Relaxed crystal structures

NaCuCoSe2 (P3m1), relaxed in r2SCAN:
{"group": "P3m1", "cell": {"a": 4.032, "c": 6.996}, "sites": [["Na", "1a", 0, 0, 0], ["Co", "1b", "1/3", "2/3", 0.6034], ["Cu", "1c", "2/3", "1/3", 0.3585], ["Se", "1b", "1/3", "2/3", 0.2587], ["Se", "1c", "2/3", "1/3", 0.719]]}

NaCuMn2Se3 (Cmcm), relaxed in r2SCAN:
{"group": "Cmcm", "cell": {"a": 4.106, "b": 7.005, "c": 21.627}, "sites": [["Na", "4a", 0, 0, 0], ["Cu", "4c", 0, 0.403, 0.25], ["Mn", "8f", 0, 0.3349, 0.6353], ["Se", "4c", 0, 0.7378, 0.25], ["Se", "8f", 0, 0.3339, 0.0891]]}

Cu2Mn3Se4 (P-43m), relaxed in r2SCAN:
{"group": "P-43m", "cell": {"a": 5.791}, "sites": [["Cu", "1a", 0, 0, 0], ["Cu", "1b", 0.5, 0.5, 0.5], ["Mn", "3d", 0.5, 0, 0], ["Se", "4e", 0.2546, 0.2546, 0.2546]]}

LiCuFe3Se4 (P-43m), relaxed in r2SCAN:
{"group": "P-43m", "cell": {"a": 5.759}, "sites": [["Cu", "1a", 0, 0, 0], ["Li", "1b", 0.5, 0.5, 0.5], ["Fe", "3d", 0.5, 0, 0], ["Se", "4e", 0.2449, 0.2449, 0.2449]]}

FeSe (I-4m2), relaxed in r2SCAN:
{"group": "I-4m2", "cell": {"a": 4.094, "c": 5.349}, "sites": [["Fe", "2a", 0, 0, 0], ["Se", "2c", 0, 0.5, 0.25]]}

NaCuMn3Se4 (P-43m), relaxed in r2SCAN:
{"group": "P-43m", "cell": {"a": 6.025}, "sites": [["Cu", "1a", 0, 0, 0], ["Na", "1b", 0.5, 0.5, 0.5], ["Mn", "3d", 0.5, 0, 0], ["Se", "4e", 0.2356, 0.2356, 0.2356]]}

LiCuMn3Se4 (P-43m), relaxed in HSE06:
{"group": "P-43m", "cell": {"a": 5.947}, "sites": [["Cu", "1a", 0, 0, 0], ["Li", "1b", 0.5, 0.5, 0.5], ["Mn", "3d", 0.5, 0, 0], ["Se", "4e", 0.2464, 0.2464, 0.2464]]}

LiCuMg3Se4 (P-43m), no spin, relaxed in r2SCAN:
{"group": "P-43m", "cell": {"a": 5.974}, "sites": [["Cu", "1a", 0, 0, 0], ["Li", "1b", 0.5, 0.5, 0.5], ["Mg", "3d", 0.5, 0, 0], ["Se", "4e", 0.2453, 0.2453, 0.2453]]}

LiCuMg3Se4 (P-42m), no spin, relaxed in r2SCAN:
{"group": "P-42m", "cell": {"a": 5.963, "c": 5.862}, "sites": [["Li", "1a", 0, 0, 0], ["Cu", "1c", 0, 0, 0.5], ["Mg", "1d", 0.5, 0.5, 0], ["Mg", "2f", 0.5, 0, 0.5], ["Se", "4n", 0.244, 0.244, 0.2508]]}
